Relaxed structures: amorphous Sn77Al10In8Zn5 oxide

A learned potential made each cell by melting and quenching, and DFT then relaxed it at 0 K.

A cell of the glass, with its volume free (Al3In3O65Sn27Zn2), relaxed in r2SCAN+rVV10:
100
Lattice="10.834 0 0 0 10.834 0 0 0 10.834" pbc="T T T"
O 1.292 8.679 0.153
Sn 1.087 4.228 0.347
O 0.003 6.097 0.331
In 6.548 8.881 0.286
O 6.8 1.894 0.397
O 2.608 2.778 0.423
O 8.022 4.614 0.407
O 4.507 8.216 0.409
Sn 8.813 2.777 0.612
O 7.213 6.948 0.713
In 9.962 10.397 0.986
O 5.103 4.871 1.207
Sn 3.093 9.377 1.178
Zn 4.04 6.566 1.422
O 2.417 0.402 1.53
O 2.412 5.186 1.473
Sn 0.774 7.303 1.721
O 10.361 3.731 1.822
O 8.94 1.115 1.875
Sn 3.744 3.617 1.984
Sn 6.883 5.329 2.047
O 6.374 10.08 2.05
Sn 6.791 1.223 2.276
O 2.59 7.761 2.285
O 10.678 9.061 2.475
O 4.811 1.901 2.606
O 7.461 3.227 2.586
O 5.557 7.034 2.903
O 8.507 6.122 3.044
O 3.922 9.901 3.078
O 2.417 2.736 3.298
Sn 3.11 0.887 3.438
O 0.422 6.308 3.444
Sn 9.894 4.677 3.513
Sn 5.652 8.937 3.626
O 3.701 4.713 3.767
O 1.085 0.564 4.036
O 6.299 4.856 4.015
O 7.75 9.023 4.024
O 7.09 1.126 4.356
Sn 0.14 9.709 4.411
O 0.552 3.955 4.593
Al 2.319 3.983 4.673
Sn 6.963 3.137 4.784
O 9.045 3.198 4.774
Sn 4.808 6.014 4.768
Sn 8.358 7.294 4.833
O 4.172 7.906 4.857
In 10.82 1.986 5.174
O 10.175 8.087 5.22
O 9.626 0.103 5.294
O 1.713 8.716 5.315
O 3.427 0.532 5.436
O 9.468 5.72 5.387
O 5.677 9.879 5.44
Sn 0.864 6.755 5.479
O 6.558 6.969 5.579
O 2.465 5.598 5.662
Sn 7.638 10.414 5.675
O 5.273 2.915 5.928
Sn 3.579 9.41 6.009
O 2.112 2.862 6.098
O 7.447 4.252 6.491
O 8.112 8.604 6.704
O 4.755 5.787 6.809
Sn 9.39 4.363 6.891
O 0.365 5.542 7.101
Sn 3.37 1.797 7.184
O 10.213 2.537 7.173
Zn 2.391 4.698 7.532
Sn 6.034 7.328 7.491
Sn 5.685 4.07 7.602
O 7.699 0.119 7.692
O 4.623 8.715 7.737
O 2.723 10.255 7.665
O 4.883 0.888 8.071
O 3.825 3.539 8.161
O 1.347 7.8 8.187
O 10.492 10.319 8.246
Sn 8.68 9.296 8.564
O 6.417 5.712 8.685
O 1.858 1.62 8.807
O 6.833 3.039 8.786
O 9.328 5.067 8.78
Al 4.391 10.187 8.807
Sn 10.621 1.556 8.894
Sn 0.241 6.348 9.011
O 7.041 8.094 9.066
Sn 1.372 9.559 9.077
Sn 6.786 1.19 9.274
O 9.506 7.552 9.272
O 1.666 5.015 9.373
O 8.818 1.425 9.775
Sn 7.979 6.145 9.876
O 5.8 10.388 9.897
O 3.107 10.407 10.095
O 10.583 3.062 10.279
O 0.553 0.387 10.518
O 8.509 9.665 10.582
Al 2.22 1.15 10.662

A cell of the glass, with its volume free (Al4In2O65Sn27Zn2), relaxed in r2SCAN+rVV10:
100
Lattice="10.7688 0 0 0 10.7688 0 0 0 10.7688" pbc="T T T"
Sn 0.027 6.383 0.018
O 7.826 7.692 0.095
Sn 0.743 9.572 0.336
O 2.098 3.229 0.531
O 2.669 9.036 0.579
O 1.981 6.164 0.674
O 4.314 0.238 0.88
Sn 7.634 5.886 0.901
Sn 7.963 10.404 1.204
O 10.628 8.038 1.254
O 9.588 5.6 1.413
O 4.351 3.765 1.513
O 5.749 6.196 1.479
O 9.963 2.399 1.564
Zn 5.432 8.096 1.717
Sn 5.129 1.799 1.899
Sn 2.457 4.652 1.931
Al 3.184 10.078 2.04
O 7.506 4.352 2.232
O 1.334 10.117 2.301
O 7.038 1.11 2.357
O 6.87 9.166 2.425
O 9.314 10.215 2.631
Sn 9.51 3.941 2.696
O 3.963 8.681 2.868
Sn 5.569 4.866 3.01
O 3.744 0.73 3.14
O 0.852 4.344 3.081
Sn 0.051 8.757 3.18
O 3.637 5.658 3.28
O 5.723 2.869 3.535
O 1.308 7.287 3.633
O 9.112 7.641 3.574
Sn 8.066 9.334 4.049
Al 7.138 1.879 4.107
O 8.764 2.624 4.167
O 6.425 6.166 4.218
O 9.38 5.146 4.345
Sn 3.174 7.617 4.355
O 1.142 1.188 4.558
In 0.742 5.502 4.857
O 10.092 9.583 4.937
O 7.266 0.219 4.962
Sn 3.056 0.994 5.017
Al 8.817 6.735 5.099
O 3.741 2.804 5.318
O 2.457 9.404 5.372
O 7.62 8.149 5.629
O 2.45 6.272 5.716
O 4.651 8.048 5.766
O 6.824 2.735 5.867
Sn 8.679 3.724 5.884
Sn 0.294 0.169 6.007
O 10.76 3.886 6.128
Sn 6.17 6.77 6.114
O 10.339 6.961 6.058
O 4.673 0.233 6.165
O 7.954 5.621 6.338
O 4.883 5.286 6.423
Sn 4.958 3.28 6.76
Sn 6.642 10.697 6.843
O 2.057 0.642 6.989
O 9.543 1.081 6.968
Sn 3.624 9.43 7.066
Sn 3.197 5.757 7.507
O 3.157 3.797 7.803
Sn 0.171 7.603 7.826
O 0.103 9.631 7.762
O 8.822 3.712 7.937
O 1.182 5.795 8.033
O 3.04 7.738 8.04
O 8.01 9.635 8.014
Sn 0.16 4.051 8.084
O 6.546 6.933 8.119
O 5.492 9.525 8.075
O 6.422 1.263 8.293
Zn 8.051 5.684 8.41
O 5.787 3.781 8.508
Sn 9.426 0.097 8.722
O 0.881 2.346 8.738
Al 2.173 0.994 8.751
O 3.223 10.22 8.916
O 9.614 6.723 9.049
O 3.658 1.807 9.284
Sn 7.347 2.849 9.39
Sn 6.732 8.443 9.377
O 3.832 5.757 9.506
Sn 4.981 0.365 9.727
O 1.038 7.94 9.701
O 8.99 1.748 9.853
In 4.033 3.712 9.939
O 10.677 4.416 10.051
O 7.651 4.71 10.093
Sn 3.175 7.547 10.149
O 1.064 0.562 10.22
O 6.772 10.289 10.381
O 5.028 8.259 10.506
O 9.526 10.018 10.564
O 5.89 2.178 10.732
Sn 0.298 2.485 10.737

A cell of the glass, with its volume free (Al3In3O65Sn27Zn2), relaxed in r2SCAN+rVV10:
100
Lattice="10.719 0 0 0 10.719 0 0 0 10.719" pbc="T T T"
O 1.111 6.184 0.036
O 1.464 3.701 0.136
O 9.311 4.119 0.342
O 7.795 7.626 0.292
O 0.594 0.797 0.631
Sn 2.39 2.012 0.604
O 0.012 8.477 0.571
O 8.294 1.46 0.867
O 6.605 4.706 0.886
O 3.817 5.539 0.934
Sn 1.455 9.691 1.235
Sn 0.266 4.89 1.284
O 2.83 8.177 1.392
O 2.937 0.373 1.575
Sn 4.917 3.841 1.587
O 6.964 9.9 1.551
Sn 9.094 8.014 1.749
In 8.078 3.464 2.071
O 3.195 3.092 2.182
Al 8.204 0.352 2.33
O 9.856 6.263 2.287
O 6.127 2.456 2.505
O 9.464 9.814 2.537
Sn 3.297 6.763 2.709
O 5.257 7.346 2.692
O 10.19 3.943 2.944
O 1.648 5.52 2.951
O 8.764 1.794 3.243
Sn 6.129 9.062 3.23
O 1.544 9.802 3.223
O 1.436 1.873 3.332
O 7.769 7.749 3.374
O 4.525 5.106 3.472
O 4.724 10.466 3.53
Sn 2.88 0.557 3.741
O 7.455 4.628 3.801
O 7.323 10.595 3.915
Sn 10.446 2.229 4.123
In 2.877 3.81 4.111
Sn 5.85 1.34 4.241
Sn 10.65 5.75 4.239
Sn 6.281 6.202 4.215
O 10.536 7.805 4.331
O 3.981 2.07 4.599
O 2.734 7.596 4.621
Zn 8.92 9.238 4.61
O 0.974 3.878 5.017
Sn 1.133 9.131 5.029
O 5.952 8.131 5.105
O 10.419 0.083 5.236
O 6.821 2.538 5.448
O 9.09 5.408 5.543
Al 7.841 4.033 5.627
O 2.489 10.535 5.628
O 9.429 2.775 5.772
O 6.297 5.165 6.049
O 5.844 0.187 6.116
O 3.31 4.935 6.094
O 0.9 6.065 6.234
O 8.91 8.334 6.374
Sn 2.687 6.976 6.635
Sn 5.444 9.077 6.858
Sn 10.154 1.293 6.953
O 1.272 2.02 7.022
Sn 1.34 4.043 7.028
O 1.504 8.646 6.987
O 8.417 0.352 7.161
In 9.681 6.501 7.194
O 4.504 7.377 7.236
Sn 6.82 1.596 7.256
Sn 4.862 4.488 7.356
O 7.677 3.458 7.576
O 4.994 2.51 7.67
O 4.093 10.182 8.006
Sn 2.092 10.406 7.968
Sn 8.949 9.293 8.079
O 10.506 4.722 8.155
O 6.897 8.915 8.293
O 0.031 10.564 8.309
O 2.815 4.025 8.389
O 2.216 6.752 8.685
O 10.129 7.762 8.758
O 9.689 2.19 8.876
O 7.956 5.784 8.883
O 6.586 0.938 9.141
Sn 8.895 4.034 9.088
O 4.982 5.257 9.188
Sn 4.612 1.194 9.316
O 2.586 1.152 9.378
Al 0.865 7.673 9.766
O 1.941 9.188 9.797
Sn 2.806 5.253 9.944
O 8.653 9.941 9.967
Sn 6.522 6.202 10.222
Sn 9.654 0.884 10.323
O 5.391 7.809 10.273
Sn 6.635 9.482 10.318
Zn 3.745 8.704 10.388
O 4.84 10.339 10.577
O 4.286 2.708 10.654

A cell of the glass, with its volume free (Al3In3O64Sn27Zn), relaxed in r2SCAN+rVV10:
98
Lattice="10.7094 0 0 0 10.7094 0 0 0 10.7094" pbc="T T T"
In 3.613 2.061 0.089
O 5.538 5.292 0.106
O 7.773 6.669 0.275
O 3.119 0.052 0.608
O 5.546 2.204 0.87
O 10.527 7.116 0.857
O 3.318 6.763 1.031
O 5.705 8.806 1.041
O 3.218 3.976 1.137
O 8.731 9.355 1.146
Sn 9.234 5.62 1.347
O 1.475 1.95 1.39
O 10.387 3.905 1.569
O 9.311 1.235 1.689
O 7.791 3.985 1.688
Sn 5.771 4.055 1.668
Sn 1.575 7.45 1.77
O 0.525 9.512 1.796
Sn 2.041 0.098 2.336
Sn 4.675 7.746 2.254
Sn 1.539 3.73 2.46
O 2.851 8.759 2.684
O 5.279 5.911 2.772
Sn 8.985 2.792 2.906
O 1.094 5.851 2.941
O 8.526 6.437 2.955
Sn 9.537 10.232 2.98
O 3.251 1.22 3.403
O 4.985 3.55 3.428
O 0.554 0.379 3.798
O 0.069 3.131 3.929
Al 4.237 5.13 4.03
O 5.152 8.81 4.001
O 7.996 9.172 4.006
O 8.82 1.11 4.233
O 2.61 4.183 4.191
O 10.544 8.521 4.176
O 5.908 1.192 4.346
O 7.806 3.661 4.337
O 3.288 6.638 4.374
Sn 8.943 7.31 4.627
Sn 6.485 10.136 4.912
Sn 5.928 3.032 5.113
Sn 1.431 5.601 5.115
Sn 3.358 1.008 5.32
Sn 10.56 1.628 5.336
O 10.133 5.667 5.277
Sn 3.618 8.371 5.322
O 2.278 9.83 5.306
O 5.116 4.987 5.552
O 7.562 6.196 5.688
Sn 8.625 4.357 6.052
Sn 0.495 9.074 6.071
O 4.629 10.383 6.106
O 1.71 1.745 6.21
O 1.764 7.341 6.241
O 4.199 2.545 6.379
O 9.367 8.143 6.49
O 10.183 0.037 6.555
O 9.841 2.933 6.641
O 5.083 8.051 6.613
O 6.969 3.137 6.784
O 7.122 10.186 6.833
Sn 5.907 6.336 6.853
O 1.548 4.657 7.039
Sn 2.416 2.921 7.746
O 8.873 5.302 7.817
O 1.369 9.172 7.93
Al 9.002 7.268 7.975
Sn 5.427 10.272 8.033
In 8.759 10.662 8.113
Al 5.785 3.139 8.231
O 5.8 4.959 8.177
O 10.691 6.807 8.404
O 7.214 7.134 8.425
Sn 1.932 7.285 8.519
O 5.544 1.433 8.646
O 3.752 6.557 8.595
Sn 0.017 4.805 8.743
O 2.801 1.298 8.883
O 3.954 9.32 8.853
O 0.747 2.998 9.085
O 3.87 3.581 9.083
O 9.08 8.715 9.187
O 6.981 3.349 9.548
Sn 7.316 5.266 9.54
O 6.832 10.084 9.498
Sn 2.31 10.203 9.504
O 8.749 1.313 9.596
O 1.628 5.564 9.825
O 0.39 0.035 9.978
O 9.293 4.81 10.185
Sn 3.604 5.333 10.213
Zn 6.933 1.536 10.281
O 1.654 8.379 10.349
Sn 7.281 8.563 10.647
In 10.425 1.94 10.671
Sn 10.384 9.003 10.692

A cell of the glass, with its volume free (Al4In2O63Sn26Zn2), relaxed in r2SCAN+rVV10:
97
Lattice="10.5287 0 0 0 10.5287 0 0 0 10.5287" pbc="T T T"
Sn 5.597 2.916 0.044
Al 7.4 10.273 0.095
Sn 8.924 6.994 0.171
Sn 2.422 8.796 0.287
Sn 1.947 1.952 0.353
O 1.293 0.029 0.591
O 3.931 1.58 0.564
O 8.508 8.906 0.561
O 4.355 6.637 0.703
O 0.382 8.124 0.817
O 8.613 0.866 1.002
O 4.165 9.367 1.068
Sn 0.116 4.258 1.152
O 7.308 6.598 1.529
Sn 10.016 9.909 1.491
O 4.809 3.953 1.586
In 5.783 7.963 1.652
O 6.53 9.909 1.689
O 1.641 5.564 1.914
O 9.703 6.025 2.025
Sn 4.882 0.45 2.108
Sn 3.601 5.42 2.125
O 1.312 2.739 2.177
O 8.936 3.597 2.242
O 6.237 2.148 2.27
O 2.236 8.409 2.361
Sn 0.67 7.148 2.717
Sn 8.282 1.775 2.839
O 10.042 0.648 3.114
In 7.952 5.344 3.126
O 4.546 6.898 3.291
O 10.018 8.684 3.279
O 3.863 1.714 3.431
Al 5.118 3.207 3.413
O 3.48 4.147 3.674
O 4.686 9.815 3.787
O 6.105 4.676 3.89
Sn 3.277 8.428 4.041
Sn 2.124 2.675 4.062
O 7.316 0.613 4.152
O 1.861 6.796 4.326
O 7.077 7.096 4.661
O 9.375 5.592 4.777
Sn 10.48 10.026 4.779
O 8.632 2.8 4.894
O 0.918 4.118 4.915
O 1.012 1.294 5.106
Sn 5.389 6.21 5.161
O 1.9 9.39 5.16
Zn 4.814 0.509 5.297
O 5.529 2.466 5.351
O 3.838 5.211 5.843
O 4.18 7.954 5.774
Sn 7.472 1.469 5.946
Sn 1.923 5.612 5.917
Sn 8.572 6.982 5.963
O 10.034 8.323 5.996
Sn 9.761 3.904 6.117
O 9.175 0.235 6.225
O 2.803 2.777 6.167
O 3.527 0.243 6.822
O 6.098 4.941 6.822
O 6.166 0.226 6.876
Sn 4.564 3.528 6.868
Sn 1.666 1.292 7.036
Sn 2.758 8.876 7.113
O 1.84 7.145 7.197
O 7.684 8.289 7.217
O 8.777 5.359 7.259
O 10.444 2.46 7.532
O 7.858 2.785 7.535
O 0.815 4.82 7.487
Sn 9.48 9.388 7.733
O 0.966 10.016 7.654
O 4.975 7.266 8.119
O 3.27 4.617 8.199
O 4.91 2.332 8.459
Sn 7.266 4.745 8.479
Al 6.546 7.888 8.49
Sn 5.066 0.284 8.592
Al 1.768 3.814 8.676
Zn 0.658 6.522 8.739
O 2.157 2.06 8.819
O 9.828 7.846 8.921
O 3.403 9.537 9.013
O 8.694 0.176 9.069
Sn 9.019 2.129 9.136
Sn 4.027 6.079 9.329
O 7.388 6.587 9.349
O 5.505 4.663 9.542
O 6.309 9.302 9.455
O 2.297 7.076 9.749
O 7.709 3.458 10.018
O 6.291 1.096 10.107
O 10.008 5.383 10.069
O 10.462 2.544 10.435
O 1.954 4.023 10.44

A cell of the glass, with its volume free (Al4In4O65Sn26Zn), relaxed in r2SCAN+rVV10:
100
Lattice="10.8739 0 0 0 10.8739 0 0 0 10.8739" pbc="T T T"
O 2.974 10.718 0.086
O 0.621 1.074 0.177
O 8.476 8.507 0.447
O 3.817 7.896 0.464
In 0.803 4.924 0.693
O 10.129 6.305 0.674
O 3.872 2.537 1.123
O 6.215 9.695 1.275
Sn 4.694 6.155 1.399
O 6.689 6.714 1.37
In 10.642 8.287 1.441
O 9.318 1.217 1.49
O 6.73 2.557 1.633
Sn 2.634 9.399 1.584
O 2.678 5.239 1.736
Sn 7.3 0.642 1.773
O 0.738 10.11 2.127
O 0.631 3.374 2.158
O 1.677 7.732 2.211
Sn 0.302 1.235 2.348
Sn 7.444 8.351 2.306
O 5.054 4.403 2.556
Sn 3.096 3.399 2.799
O 2.261 1.487 2.916
O 9.285 7.913 2.994
O 8.164 10.202 3.075
O 4.183 6.886 3.222
O 3.696 9.699 3.3
O 5.936 0.748 3.455
Sn 6.116 2.965 3.61
Sn 2.23 6.399 3.602
O 0.262 6.162 3.804
Zn 0.314 4.176 3.973
O 6.39 8.23 3.982
O 10.568 1.266 4.256
O 4.256 2.559 4.337
O 2.263 4.486 4.288
In 3.478 0.618 4.429
O 7.866 2.094 4.357
Sn 4.509 8.316 4.615
Sn 7.478 0.185 4.762
O 9.585 3.836 4.818
O 8.063 6.514 4.826
Sn 10.022 7.441 4.853
O 0.321 9.035 5.173
O 6.437 4.11 5.339
O 2.749 7.565 5.264
Al 9.399 2.191 5.472
Al 7.215 7.935 5.582
O 1.895 0.111 5.698
Al 0.086 0.255 5.771
Sn 8.358 4.91 5.916
O 6.635 9.686 5.862
O 9.055 0.378 5.995
O 4.087 9.708 6.072
O 8.795 8.382 6.277
O 10.143 5.98 6.381
O 5.763 7.366 6.413
O 5.652 1.213 6.528
Sn 1.946 9.089 6.477
O 10.85 2.028 6.613
O 8.249 3.02 6.937
Sn 6.038 3.059 7.083
Sn 5.558 10.293 7.415
O 0.199 10.134 7.472
O 4.825 4.553 7.631
O 1.681 4.422 7.66
O 7.498 5.291 7.77
O 1.369 7.607 7.756
Sn 9.371 9.196 8.02
Sn 0.267 6.06 8.111
Sn 5.784 6.328 8.104
Sn 0.535 2.805 8.336
O 7.526 9.84 8.349
O 2.668 9.547 8.434
O 3.87 6.662 8.489
O 1.809 1.29 8.735
O 10.181 4.47 8.801
O 9.607 7.332 8.936
O 6.602 2.687 9.028
Sn 8.379 3.594 8.967
Sn 3.205 4.63 9.022
O 5.088 9.908 9.254
O 9.664 2.106 9.377
O 3.986 2.753 9.389
O 6.737 7.421 9.532
Sn 1.115 10.433 9.492
Sn 2.71 7.834 9.577
O 1.706 6.034 9.841
O 9.976 10.212 9.766
O 1.569 3.513 10.18
Sn 6.801 9.49 10.213
O 7.787 4.676 10.528
O 4.732 5.146 10.497
Al 9.522 0.857 10.62
Sn 2.636 1.808 10.62
Sn 8.357 6.581 10.565
O 7.675 0.446 10.66
O 1.224 8.744 10.652
In 5.602 3.251 10.861
